Relaxed structures from a DFT study of Si on Hf's site in a stack of amorphous HfO2 between Ti3AlC(001) electrodes

They can include metastable forms and reference structures, such as a clean host or a free molecule. Learned potentials proposed many of the starting structures, and made any amorphous part.

A periodic cell (Al24C16Hf62O126SiTi56, net moment 0.8 μB), relaxed in r2SCAN:
285
Lattice="11.7866 0 0 0 11.7866 0 0.6227 -0.4848 26.7096" pbc="T T T"
Al 10.187 2.466 0.029
Ti 1.816 8.136 -0.003
Al 7.422 11.083 0.008
Al 4.386 2.14 0.074
Al 1.628 10.863 0.071
Al 7.4 5.148 0.233
Al 4.54 7.996 0.163
Ti 0.055 6.678 1.804
Ti 8.938 9.606 1.767
Ti 5.936 0.72 1.949
Ti 8.922 0.82 1.918
Ti 0.051 3.715 1.919
Ti 2.971 3.686 1.86
C 10.363 5.199 1.942
Ti 8.966 6.717 1.946
C 1.53 2.204 1.99
C 4.477 5.14 2.026
Ti 2.964 6.561 2.011
C 7.458 8.121 1.958
Ti 0.089 9.61 1.992
Ti 5.983 9.584 1.995
C 4.47 11.021 1.99
C 10.378 11.081 1.981
Ti 2.982 0.693 2.061
C 7.401 2.227 2.054
Ti 8.874 3.729 2.119
C 1.542 8.1 2.065
Ti 0.068 0.743 2.189
Ti 5.907 3.644 2.15
Ti 5.976 6.623 2.191
Ti 3.06 9.512 2.199
Ti 10.52 5.241 4.04
Al 10.388 8.143 4.034
Ti 7.517 8.279 4.041
Ti 7.402 2.077 4.124
Al 4.461 2.184 4.105
Al 10.355 2.248 4.091
Ti 1.568 2.354 4.073
Al 1.515 5.144 4.085
Ti 4.323 5.068 4.107
Al 7.453 5.147 4.08
Ti 1.458 7.952 4.107
Al 4.498 8.085 4.093
Ti 10.223 11.045 4.068
Al 1.529 11.061 4.105
Ti 4.615 11.095 4.104
Al 7.429 11.076 4.077
Ti 5.956 6.626 5.972
Ti 8.904 6.666 6.003
Ti 3.046 9.551 6.031
Ti 3.004 0.748 6.132
Ti 11.759 0.833 6.125
C 1.523 2.224 6.112
Ti 5.938 3.662 6.112
Ti 8.938 3.662 6.118
C 10.374 5.199 6.096
C 7.416 8.114 6.108
Ti 11.835 9.607 6.064
C 10.351 11.082 6.14
C 7.406 2.219 6.199
C 4.484 5.145 6.197
Ti 2.996 6.594 6.196
C 1.542 8.124 6.175
Ti 5.971 9.609 6.249
C 4.466 11.04 6.207
Ti 5.935 0.732 6.321
Ti 3.051 3.634 6.331
Ti 11.875 3.745 6.298
Ti 11.886 6.631 6.306
Ti 8.82 9.653 6.262
Ti 8.853 0.744 6.356
Al 7.431 5.215 7.932
Al 10.325 8.16 7.895
Al 1.488 11.102 7.932
Al 4.572 7.962 8.004
Al 1.654 5.19 8.09
Al 4.429 2.048 8.201
Ti 1.514 2.118 8.162
Al 10.341 2.323 8.186
Ti 10.157 5.276 8.152
Ti 7.426 7.907 8.182
Ti 1.74 8.483 8.195
Al 7.36 11.097 8.238
Ti 7.38 2.452 8.271
Ti 4.816 5.066 8.296
Ti 4.189 10.972 8.317
Ti 10.416 10.988 8.258
O 4.078 1.053 9.933
O 1.595 5.389 9.916
Hf 11.809 7.022 9.908
O 10.634 5.345 10.041
O 6.728 11.154 9.964
O 1.226 2.278 10.125
O 10.476 2.654 10.058
O 4.159 10.047 10.148
O 10.227 11.274 10.07
Hf 3.348 6.617 10.197
O 7.35 2.378 10.294
O 7.546 8.015 10.362
O 1.78 8.096 10.545
O 4.648 4.939 10.6
Hf 6.5 6.018 10.713
Hf 0.26 4.039 10.792
O 1.38 -0.16 10.891
Hf 11.313 0.832 10.926
Hf 5.96 0.991 10.97
Hf 5.893 9.508 11.003
O 10.265 7.903 11.093
O 5.046 7.479 11.185
Hf 2.439 9.966 11.152
Hf 2.688 1.561 11.437
O 8.274 5.236 11.434
Si 8.782 8.459 11.385
Hf 8.726 3.15 11.603
O 0.297 6.106 11.894
O 8.318 9.929 11.882
O 9.68 1.471 12.06
O 4.501 2.42 12.091
O 2.07 3.658 12.127
O 5.401 11.127 12.142
O 10.641 4.029 12.364
Hf 10.045 6.021 12.47
O 7.197 0.949 12.613
Hf 4.034 4.329 12.594
O 3.052 6.341 12.614
O 2.985 -0.117 12.718
O 0.897 1.562 12.663
O 8.55 7.548 12.745
O 3.62 9.104 12.739
O 11.046 11.385 12.676
O 1.075 9.497 12.802
O 6.197 8.757 12.931
Hf 9.051 -0.192 12.968
O 5.692 5.576 13.036
Hf 1.229 7.512 13.036
O 7.571 3.411 13.239
Hf 4.685 7.498 13.469
Hf 1.058 11.436 13.584
O 11.177 7.053 13.969
Hf 4.566 10.782 13.956
Hf 1.094 3.062 14.081
Hf 7.774 8.771 14.181
O 9.535 9.904 14.24
O 9.142 5.488 14.358
Hf 6.829 1.8 14.454
O 3.026 3.966 14.493
O 8.736 0.93 14.617
Hf 7.036 4.934 14.596
O 6.831 10.594 14.612
O 4.875 0.903 14.72
O 11.262 2.304 14.791
O 5.515 3.419 14.809
O 1.978 7.577 14.869
O 6.807 7.163 14.962
O 2.094 1.522 15.051
O 4.656 8.963 15.147
O 0.739 4.928 15.247
O 2.705 10.69 15.179
O 4.28 6.532 15.362
O 11.987 11.097 15.38
O 8.024 3.183 15.727
Hf 10.676 5.885 15.653
Hf 3.887 2.494 15.772
Hf 2.567 5.652 15.932
Hf 10.58 9.781 15.938
Hf 9.829 1.954 16.018
Hf 2.835 8.871 16.143
O 8.547 8.957 16.319
O 6.798 0.932 16.493
Hf 7.554 10.87 16.504
O 10.282 3.991 16.612
O 6.636 5.206 16.642
O 11.115 7.829 16.627
O 9.564 11.48 16.567
Hf 5.754 7.487 16.739
Hf 1.676 0.072 16.835
O 3.497 4.276 16.999
O 9.183 6.257 17.022
O 6.165 9.649 17.268
O 1.386 9.796 17.306
O 11.526 1.036 17.378
Hf 8.428 4.404 17.4
O 2.009 7.057 17.398
O 2.248 2.049 17.456
O 4.932 2.344 17.621
O 3.655 -0.21 17.666
O 3.985 8.65 17.857
O 8.973 1.911 18.004
O 4.719 6.332 17.985
Hf 9.102 7.972 18.135
O 10.422 9.735 18.13
O 7.118 7.369 18.296
Hf 6.898 1.501 18.413
Hf 5.029 4.373 18.425
Hf 0.465 8.335 18.412
O 7.874 11.425 18.531
Hf 9.929 0.023 18.609
Hf 0.567 2.439 18.716
O 7.005 3.529 18.702
Hf 4.929 10.316 18.743
O 1.646 0.279 19.145
Hf 3.514 1.446 19.067
O 11.823 4.305 19.096
O 8.951 4.959 19.3
Hf 3.31 7.086 19.305
O 10.705 7.228 19.366
O 5.432 0.475 19.502
O 10.875 1.563 19.828
O 3.518 5.161 19.811
O 1.457 7.429 19.919
O 2.043 2.729 20.011
O 8.496 8.554 19.992
O 4.803 2.964 20.101
O 6.08 5.34 20.128
O 12.238 9.689 20.06
Hf 10.673 5.324 20.245
O 6.2 9.575 20.199
Hf 6.734 7.375 20.323
O 3.564 9.964 20.281
O 9.388 -0.374 20.651
O 7.657 1.916 20.72
Hf 7.655 4.093 20.68
O 4.685 7.613 20.699
Hf 1.843 10.972 20.95
O 3.447 0.868 21.129
Hf 9.626 1.533 21.341
O 9.669 3.682 21.43
O 8.071 6.115 21.429
Hf 8.033 10.009 21.366
Hf 11.617 8.346 21.509
Hf 5.354 1.512 21.601
Hf 4.529 4.784 21.567
O 0.83 0.744 21.812
O 11.299 6.233 21.912
Hf 4.82 9.462 21.949
Hf 1.906 2.448 21.992
O 6.175 11.319 22.073
O 6.276 3.483 22.211
O 6.872 8.4 22.273
O 9.81 8.882 22.267
O 3.732 3.131 22.499
O 0.571 3.844 22.593
O 3.053 5.645 22.627
O 1.367 7.709 22.566
O 0.634 10.102 22.6
O 5.67 6.045 22.826
O 3.184 10.557 22.763
O 10.511 1.672 23.094
Hf 7.521 6.605 23.317
O 8.357 10.704 23.278
Hf 1.123 5.823 23.407
O 4.016 8.263 23.361
Hf 10.405 3.821 23.561
O 5.121 1.345 23.666
O 8.411 4.635 23.654
Hf 12.077 0.225 23.775
O 2.163 1.529 23.895
Hf 2.052 9.015 23.939
Hf 6.881 -0.088 24.189
Hf 6.84 3.516 24.287
Hf 4.162 6.447 24.297
Hf 9.673 9.282 24.294
Hf 3.643 -0.03 24.599
O 7.715 1.756 24.59
O 4.983 4.446 24.634
O 11.287 5.321 24.578
O 5.293 10.528 24.566
Hf 3.555 2.986 24.718
O 8.453 7.684 24.685
O 11.397 8.286 24.732
O 10.678 10.949 24.677
O 2.223 4.519 24.849
O 2.193 7.079 24.806
O 1.714 10.896 24.907
O 10.325 3.097 25.362
O 11.949 1.049 25.668
Ti 10.914 4.703 26.535
Al 11.233 7.803 26.514
Ti 7.892 7.49 26.586
Ti 5.128 10.277 26.602
Ti 11.129 11.011 26.646
Ti 1.823 1.53 26.656
Ti 7.945 1.826 26.685
Al 2.09 4.619 26.691
Ti 5.389 4.711 26.666

A periodic cell (Al24C16Hf62O126SiTi56, net moment 0.6 μB), relaxed in r2SCAN:
285
Lattice="11.7866 0 0 0 11.7866 0 0.6227 -0.4848 26.7096" pbc="T T T"
Al 10.172 2.463 0.036
Al 1.441 5.119 0.006
Ti 1.769 8.142 0.005
Al 7.404 11.109 0.016
Al 4.331 2.148 0.08
Al 1.598 10.893 0.074
Al 7.363 5.167 0.231
Al 4.494 8.015 0.188
Ti 11.804 6.689 1.819
Ti 8.896 9.626 1.781
Ti 8.892 0.844 1.934
Ti 2.934 3.702 1.884
Ti 11.793 3.728 1.942
Ti 8.932 6.74 1.93
Ti 5.899 0.736 1.956
C 1.489 2.224 2.015
C 7.36 2.249 2.047
C 4.433 5.16 2.046
C 10.323 5.216 1.959
Ti 2.924 6.586 2.044
C 7.415 8.138 1.954
Ti 5.94 9.602 2.006
Ti 11.829 9.622 1.978
C 4.424 11.04 2.002
C 10.337 11.096 1.998
Ti 2.939 0.713 2.076
Ti 5.864 3.663 2.143
Ti 8.831 3.753 2.123
C 1.496 8.118 2.084
Ti 11.82 0.752 2.2
Ti 5.94 6.637 2.201
Ti 3.003 9.539 2.206
Ti 7.487 8.277 4.037
Ti 7.352 2.113 4.116
Al 4.416 2.208 4.117
Al 10.317 2.27 4.11
Ti 1.528 2.365 4.096
Ti 4.286 5.073 4.129
Al 1.466 5.167 4.107
Al 7.419 5.171 4.096
Ti 10.468 5.284 4.063
Ti 1.37 7.987 4.133
Al 4.442 8.105 4.103
Al 10.337 8.163 4.053
Al 1.461 11.067 4.133
Ti 4.55 11.123 4.112
Al 7.386 11.098 4.077
Ti 10.207 11.05 4.091
Ti 5.912 6.636 5.97
Ti 2.975 9.579 6.043
C 1.471 2.248 6.134
Ti 5.888 3.685 6.147
Ti 8.899 3.691 6.134
C 10.328 5.233 6.118
Ti 8.868 6.714 6.064
C 7.354 8.144 6.099
Ti 2.949 0.769 6.157
Ti 11.722 0.837 6.168
C 7.362 2.243 6.18
C 4.435 5.175 6.23
Ti 2.919 6.604 6.199
C 1.481 8.149 6.203
Ti 5.907 9.627 6.219
Ti 11.737 9.6 6.17
Ti 8.773 9.669 6.232
C 4.407 11.061 6.213
C 10.294 11.114 6.18
Ti 5.885 0.752 6.312
Ti 8.807 0.767 6.339
Ti 11.838 3.784 6.328
Ti 3.013 3.65 6.361
Ti 11.8 6.695 6.426
Al 7.395 5.23 7.942
Al 4.496 7.989 7.981
Al 10.148 8.232 8.049
Al 1.434 11.124 7.984
Al 1.63 5.213 8.13
Al 4.397 2.061 8.208
Ti 1.474 2.162 8.187
Al 10.305 2.332 8.212
Ti 7.362 2.445 8.244
Ti 10.126 5.264 8.178
Ti 7.274 7.9 8.166
Ti 1.729 8.497 8.228
Al 7.3 11.107 8.195
Ti 4.79 5.107 8.333
Ti 4.156 10.976 8.326
Ti 10.283 10.996 8.319
O 4.083 1.074 9.899
O 1.589 5.433 9.948
O 6.757 11.157 9.937
O 10.642 5.347 10.036
Hf 11.783 7.036 9.977
O 1.215 2.3 10.15
O 10.451 2.642 10.078
O 10.103 11.428 10.132
O 7.349 2.369 10.219
Hf 3.379 6.661 10.228
O 4.197 10.084 10.172
O 7.511 8.036 10.262
O 1.773 8.118 10.529
Si 9.094 8.798 10.533
O 4.704 4.994 10.597
O 1.425 -0.159 10.836
Hf 12.01 4.062 10.844
Hf 11.372 0.861 10.938
Hf 5.974 1.001 10.92
Hf 6.681 6.15 10.987
Hf 5.947 9.519 11.004
O 5.054 7.527 11.226
Hf 2.473 9.968 11.171
O 8.325 5.001 11.3
O 10.211 7.792 11.274
Hf 2.711 1.562 11.436
Hf 8.678 2.973 11.666
O 8.435 9.782 11.789
O 12.047 6.087 11.924
O 4.52 2.445 12.053
O 2.076 3.666 12.132
O 5.504 11.189 12.139
O 9.861 1.477 12.192
O 10.633 4.02 12.385
O 7.353 1.092 12.476
Hf 4.029 4.362 12.519
Hf 9.902 5.993 12.466
O 3.041 6.372 12.607
O 8.117 7.083 12.646
O 11.126 11.308 12.648
O 3.026 -0.117 12.689
O 0.946 1.537 12.668
O 3.669 9.168 12.752
O 1.121 9.471 12.817
O 6.165 8.827 12.938
Hf 9.137 11.514 12.881
O 5.699 5.592 13.022
Hf 1.142 7.49 13.084
O 7.566 3.458 13.285
Hf 4.662 7.526 13.478
Hf 1.117 11.426 13.607
Hf 7.884 8.611 13.894
Hf 4.656 10.763 13.938
O 11.092 7.082 13.998
Hf 1.132 3.055 14.083
O 9.55 9.862 14.195
Hf 6.888 1.802 14.434
O 9.152 5.438 14.438
O 3.076 3.959 14.48
O 6.866 10.564 14.524
O 8.761 0.851 14.567
Hf 7.048 4.973 14.62
O 4.929 0.914 14.667
O 11.308 2.274 14.782
O 5.577 3.413 14.871
O 2.001 7.573 14.868
O 2.133 1.508 15.044
O 6.823 7.202 14.966
O 0.78 4.931 15.218
O 4.67 8.954 15.154
O 2.743 10.693 15.172
O 4.318 6.519 15.346
O 12.022 11.061 15.38
Hf 3.949 2.487 15.749
O 8.08 3.106 15.736
Hf 10.708 5.848 15.673
Hf 2.617 5.638 15.919
Hf 10.604 9.727 15.908
Hf 9.863 1.885 15.98
Hf 2.855 8.878 16.14
O 8.63 8.92 16.318
O 6.827 0.878 16.441
Hf 7.613 10.806 16.363
O 9.615 11.451 16.532
O 10.349 3.933 16.623
O 11.172 7.8 16.645
O 6.709 5.171 16.663
Hf 5.79 7.546 16.715
Hf 1.705 0.072 16.832
O 3.54 4.273 16.998
O 9.26 6.207 17.078
O 6.2 9.661 17.217
O 1.439 9.798 17.326
O 11.558 1.013 17.368
Hf 8.491 4.334 17.401
O 2.059 7.052 17.393
O 2.261 2.054 17.453
O 4.97 2.334 17.606
O 3.694 -0.192 17.653
O 4.029 8.664 17.843
O 9.006 1.882 17.982
O 4.784 6.342 17.968
Hf 9.147 7.959 18.119
O 10.48 9.72 18.115
Hf 6.94 1.45 18.337
O 7.159 7.388 18.269
Hf 5.091 4.377 18.4
Hf 0.505 8.335 18.414
O 7.911 11.389 18.475
Hf 9.95 -0.01 18.583
Hf 0.571 2.45 18.689
O 7.044 3.476 18.708
Hf 4.981 10.334 18.706
O 1.683 0.27 19.138
Hf 3.538 1.462 19.051
O 11.845 4.317 19.105
O 8.978 4.913 19.308
Hf 3.352 7.085 19.273
O 10.751 7.236 19.404
O 5.472 0.486 19.494
O 10.897 1.556 19.811
O 3.555 5.166 19.792
O 1.514 7.446 19.92
O 2.045 2.728 19.996
O 8.534 8.544 19.987
O 4.812 2.973 20.1
O 6.117 5.325 20.121
O 0.476 9.691 20.07
O 6.235 9.569 20.166
Hf 10.688 5.325 20.251
Hf 6.77 7.366 20.286
O 3.609 9.98 20.256
O 9.413 11.396 20.635
Hf 7.68 4.059 20.677
O 4.723 7.605 20.687
O 7.689 1.896 20.769
Hf 1.876 10.974 20.928
O 3.469 0.877 21.116
Hf 9.662 1.513 21.334
Hf 8.058 9.999 21.344
O 9.693 3.665 21.446
O 8.106 6.109 21.414
Hf 11.631 8.341 21.501
Hf 5.388 1.506 21.571
Hf 4.541 4.78 21.55
O 0.847 0.729 21.808
O 11.319 6.226 21.926
Hf 4.854 9.458 21.904
Hf 1.917 2.439 21.969
O 6.181 11.289 22.061
O 6.277 3.48 22.212
O 6.893 8.39 22.247
O 9.826 8.878 22.269
O 3.724 3.148 22.506
O 0.59 3.835 22.601
O 3.07 5.649 22.639
O 1.372 7.709 22.578
O 0.666 10.096 22.611
O 3.223 10.554 22.747
O 5.694 6.026 22.843
O 10.535 1.651 23.1
Hf 7.543 6.605 23.286
O 8.368 10.715 23.264
Hf 1.122 5.821 23.413
O 4.055 8.266 23.352
O 5.133 1.325 23.635
Hf 10.418 3.799 23.562
O 8.422 4.633 23.652
Hf 12.097 0.21 23.774
O 2.172 1.526 23.887
Hf 2.113 9.025 23.902
Hf 6.886 -0.082 24.168
Hf 6.837 3.545 24.281
Hf 4.171 6.454 24.289
Hf 9.665 9.274 24.288
Hf 3.669 -0.007 24.584
O 7.689 1.773 24.592
O 11.291 5.298 24.586
O 5.304 10.54 24.592
Hf 3.52 3.009 24.715
O 4.972 4.445 24.655
O 8.4 7.712 24.686
O 10.706 10.92 24.681
O 2.209 7.095 24.803
O 11.325 8.227 24.755
O 2.201 4.531 24.872
O 1.76 10.89 24.904
O 10.302 3.087 25.372
O 11.945 1.04 25.673
Ti 10.885 4.699 26.544
Al 11.176 7.784 26.53
Ti 7.839 7.51 26.583
Ti 5.127 10.311 26.618
Ti 1.796 1.546 26.681
Ti 7.922 1.833 26.679
Ti 5.345 4.744 26.686
Ti 11.082 11.017 26.656

A periodic cell (Al24C16Hf62O126SiTi56, net moment 0.6 μB), relaxed in r2SCAN:
285
Lattice="11.7866 0 0 0 11.7866 0 0.6227 -0.4848 26.7096" pbc="T T T"
Al 10.173 2.463 0.041
Al 1.44 5.118 0.01
Ti 1.77 8.141 0.008
Al 7.404 11.108 0.019
Al 4.329 2.148 0.083
Al 1.599 10.891 0.076
Al 7.362 5.166 0.235
Al 4.495 8.015 0.191
Ti 11.804 6.689 1.823
Ti 8.896 9.626 1.785
Ti 8.892 0.844 1.937
Ti 2.933 3.702 1.888
Ti 11.793 3.728 1.946
Ti 8.931 6.739 1.935
Ti 5.898 0.735 1.959
C 1.489 2.224 2.019
C 4.432 5.159 2.05
C 10.323 5.215 1.964
Ti 2.923 6.585 2.049
C 7.415 8.138 1.959
Ti 5.941 9.602 2.01
Ti 11.829 9.622 1.982
C 4.424 11.04 2.006
C 10.338 11.095 2.001
Ti 2.939 0.712 2.079
C 7.36 2.248 2.051
Ti 5.864 3.662 2.147
Ti 8.831 3.752 2.128
C 1.495 8.118 2.088
Ti 11.819 0.753 2.206
Ti 5.94 6.636 2.205
Ti 3.004 9.539 2.21
Ti 7.487 8.277 4.042
Ti 7.35 2.112 4.119
Al 4.416 2.207 4.12
Al 10.316 2.27 4.114
Ti 1.529 2.366 4.1
Ti 4.286 5.073 4.133
Al 1.466 5.167 4.111
Al 7.419 5.172 4.101
Ti 10.469 5.286 4.068
Ti 1.369 7.986 4.138
Al 4.442 8.104 4.108
Al 10.337 8.163 4.058
Ti 10.207 11.049 4.094
Al 1.462 11.066 4.137
Ti 4.551 11.123 4.116
Al 7.386 11.097 4.081
Ti 5.913 6.635 5.976
Ti 2.975 9.579 6.047
C 1.471 2.248 6.138
Ti 8.899 3.691 6.137
C 10.329 5.233 6.124
Ti 8.868 6.715 6.072
C 7.354 8.144 6.105
Ti 2.95 0.77 6.16
Ti 11.722 0.838 6.167
C 7.362 2.243 6.183
Ti 5.887 3.684 6.152
C 4.435 5.175 6.234
Ti 2.918 6.603 6.205
C 1.481 8.149 6.208
Ti 5.908 9.627 6.224
Ti 11.737 9.6 6.176
Ti 8.774 9.669 6.238
C 4.408 11.061 6.218
C 10.295 11.114 6.182
Ti 5.885 0.751 6.317
Ti 8.808 0.767 6.342
Ti 11.838 3.784 6.332
Ti 3.013 3.65 6.364
Ti 11.798 6.697 6.436
Al 7.394 5.228 7.947
Al 4.496 7.989 7.987
Al 1.435 11.124 7.985
Al 1.63 5.211 8.135
Al 10.147 8.237 8.059
Al 4.399 2.062 8.21
Ti 1.475 2.16 8.19
Al 10.306 2.33 8.215
Ti 7.362 2.443 8.247
Ti 10.125 5.261 8.184
Ti 7.275 7.898 8.172
Ti 1.728 8.497 8.234
Al 7.301 11.107 8.2
Ti 4.788 5.102 8.337
Ti 4.156 10.98 8.332
Ti 10.286 11.004 8.32
O 4.084 1.064 9.904
O 6.759 11.151 9.943
O 10.643 5.343 10.041
O 1.589 5.431 9.952
Hf 11.783 7.032 9.982
O 10.452 2.638 10.082
O 10.105 11.422 10.135
O 1.216 2.296 10.153
O 7.348 2.364 10.222
Hf 3.379 6.659 10.232
O 4.199 10.08 10.177
O 7.511 8.031 10.268
O 1.773 8.116 10.532
Si 9.096 8.789 10.537
O 4.703 4.988 10.601
O 1.425 -0.164 10.844
Hf 12.011 4.058 10.848
Hf 11.373 0.856 10.942
Hf 5.974 0.995 10.923
Hf 6.684 6.147 10.996
Hf 5.948 9.514 11.01
O 5.054 7.522 11.23
Hf 2.474 9.964 11.175
O 8.328 4.995 11.306
O 10.214 7.787 11.282
Hf 2.713 1.559 11.44
Hf 8.676 2.966 11.67
O 8.439 9.777 11.79
O 12.048 6.082 11.929
O 4.524 2.44 12.055
O 2.08 3.661 12.134
O 5.508 11.184 12.146
O 9.861 1.471 12.196
O 10.638 4.014 12.391
O 7.354 1.09 12.479
Hf 4.033 4.357 12.519
Hf 9.904 5.986 12.471
O 3.042 6.369 12.609
O 3.029 -0.119 12.694
O 0.947 1.534 12.672
O 8.122 7.079 12.651
O 11.127 11.304 12.652
O 3.672 9.166 12.755
O 1.123 9.467 12.823
O 6.168 8.817 12.943
Hf 9.139 11.508 12.884
O 5.703 5.589 13.024
Hf 1.14 7.486 13.09
O 7.567 3.455 13.29
Hf 4.66 7.521 13.48
Hf 1.119 11.424 13.61
Hf 7.887 8.604 13.9
Hf 4.656 10.759 13.943
O 11.094 7.079 14.004
Hf 1.133 3.053 14.086
O 9.552 9.857 14.199
Hf 6.888 1.798 14.436
O 9.155 5.432 14.443
O 3.075 3.955 14.485
O 6.867 10.557 14.528
O 8.76 0.844 14.57
Hf 7.048 4.968 14.629
O 4.93 0.91 14.671
O 11.309 2.27 14.784
O 5.577 3.41 14.873
O 2.008 7.568 14.87
O 2.133 1.503 15.047
O 6.832 7.195 14.977
O 0.781 4.928 15.222
O 4.672 8.947 15.159
O 2.745 10.69 15.176
O 4.325 6.509 15.346
O 12.023 11.059 15.382
O 8.082 3.103 15.738
Hf 10.71 5.843 15.678
Hf 3.948 2.484 15.752
Hf 2.622 5.634 15.92
Hf 10.607 9.724 15.911
Hf 9.864 1.879 15.982
Hf 2.854 8.876 16.145
O 8.632 8.918 16.322
O 6.829 0.875 16.443
Hf 7.616 10.804 16.366
O 9.618 11.449 16.535
O 10.353 3.927 16.628
O 11.171 7.796 16.65
O 6.707 5.157 16.674
Hf 5.79 7.548 16.717
Hf 1.706 0.072 16.835
O 3.544 4.27 17.002
O 9.26 6.201 17.081
O 6.201 9.661 17.22
O 1.438 9.796 17.328
O 11.559 1.012 17.37
Hf 8.495 4.326 17.407
O 2.06 7.051 17.395
O 2.263 2.055 17.453
O 4.974 2.332 17.608
O 3.695 -0.192 17.654
O 4.028 8.664 17.846
O 9.008 1.882 17.983
O 4.784 6.342 17.968
Hf 9.148 7.954 18.12
O 10.482 9.717 18.118
Hf 6.941 1.447 18.338
O 7.16 7.386 18.27
Hf 5.099 4.377 18.398
Hf 0.506 8.333 18.418
O 7.914 11.387 18.477
Hf 9.952 -0.012 18.585
Hf 0.572 2.45 18.689
O 7.048 3.47 18.716
Hf 4.981 10.334 18.708
O 1.684 0.27 19.139
Hf 3.54 1.464 19.053
O 11.846 4.317 19.108
O 8.98 4.913 19.313
Hf 3.353 7.083 19.275
O 10.752 7.234 19.406
O 5.473 0.485 19.496
O 10.898 1.556 19.812
O 3.557 5.165 19.793
O 1.515 7.444 19.923
O 2.046 2.728 19.997
O 8.535 8.542 19.987
O 4.814 2.972 20.101
O 6.12 5.324 20.122
O 0.478 9.69 20.071
O 6.237 9.569 20.166
Hf 10.69 5.324 20.256
Hf 6.771 7.365 20.287
O 3.61 9.98 20.258
O 9.416 11.394 20.636
Hf 7.683 4.058 20.683
O 4.725 7.604 20.687
O 7.691 1.894 20.777
Hf 1.877 10.974 20.93
O 3.47 0.877 21.117
Hf 9.665 1.511 21.337
Hf 8.06 9.998 21.345
O 9.696 3.663 21.449
O 8.108 6.108 21.416
Hf 11.634 8.341 21.504
Hf 5.389 1.505 21.573
Hf 4.542 4.779 21.551
O 0.847 0.729 21.81
O 11.322 6.226 21.93
Hf 4.857 9.458 21.904
Hf 1.918 2.44 21.97
O 6.181 11.287 22.063
O 6.277 3.479 22.214
O 6.894 8.389 22.247
O 9.828 8.877 22.27
O 3.724 3.148 22.507
O 0.591 3.836 22.602
O 3.071 5.648 22.641
O 1.375 7.709 22.581
O 0.669 10.096 22.613
O 3.226 10.555 22.749
O 5.696 6.026 22.843
O 10.536 1.65 23.104
Hf 7.544 6.604 23.289
O 8.37 10.715 23.264
Hf 1.123 5.821 23.417
O 4.058 8.267 23.353
O 5.135 1.325 23.637
Hf 10.419 3.798 23.566
O 8.422 4.631 23.653
Hf 12.099 0.21 23.777
O 2.174 1.526 23.887
Hf 2.118 9.025 23.903
Hf 6.889 -0.083 24.17
Hf 6.837 3.543 24.283
Hf 4.173 6.454 24.291
Hf 9.667 9.273 24.29
Hf 3.672 -0.005 24.587
O 7.69 1.772 24.596
O 11.292 5.296 24.589
O 5.306 10.542 24.598
Hf 3.519 3.01 24.717
O 4.972 4.444 24.657
O 8.393 7.719 24.688
O 10.709 10.919 24.684
O 2.212 7.096 24.805
O 11.323 8.223 24.756
O 2.2 4.531 24.876
O 1.764 10.89 24.905
O 10.302 3.086 25.375
O 11.945 1.04 25.677
Ti 10.883 4.7 26.547
Al 11.176 7.783 26.532
Ti 7.841 7.508 26.588
Ti 5.128 10.313 26.623
Ti 1.797 1.545 26.686
Ti 7.923 1.833 26.683
Ti 5.344 4.743 26.689
Ti 11.082 11.018 26.659
